Relaxed structures: LuHAt2

In LuHAt2, every Lu atom was replaced by In, Gd, Er or Bi. Each began in the structure of LuHAt2, and the atoms and the lattice relaxed within its symmetry.

LuHAt2 (P63/mmc), relaxed in rVV10 (our DFT code):
{"group": "P6_3/mmc", "cell": {"a": 4.019, "c": 15.878}, "sites": [["At", "4f", "1/3", "2/3", 0.611], ["H", "2c", "1/3", "2/3", 0.25], ["Lu", "2b", 0, 0, 0.25]]}

LuHAt2 (P63/mmc), relaxed in rev-vdW-DF2 (CP2K):
{"group": "P6_3/mmc", "cell": {"a": 3.987, "c": 16.057}, "sites": [["At", "4f", "1/3", "2/3", 0.6139], ["H", "2c", "1/3", "2/3", 0.25], ["Lu", "2b", 0, 0, 0.25]]}

BiHAt2 (P63/mmc), relaxed in r2SCAN+D3(BJ) (VASP):
{"group": "P6_3/mmc", "cell": {"a": 4.139, "c": 16.111}, "sites": [["At", "4f", "1/3", "2/3", 0.6077], ["Bi", "2b", 0, 0, 0.25], ["H", "2c", "1/3", "2/3", 0.25]]}

BiHAt2 (P63/mmc), relaxed in rev-vdW-DF2 (CP2K):
{"group": "P6_3/mmc", "cell": {"a": 4.187, "c": 16.395}, "sites": [["At", "4f", "1/3", "2/3", 0.6064], ["Bi", "2b", 0, 0, 0.25], ["H", "2c", "1/3", "2/3", 0.25]]}

GdHAt2 (P63/mmc), held on the lattice of LuHAt2, spin-polarized, relaxed in rVV10 (our DFT code):
{"group": "P6_3/mmc", "cell": {"a": 4.02, "c": 15.881}, "sites": [["At", "4f", "1/3", "2/3", 0.6068], ["Gd", "2b", 0, 0, 0.25], ["H", "2c", "1/3", "2/3", 0.25]]}
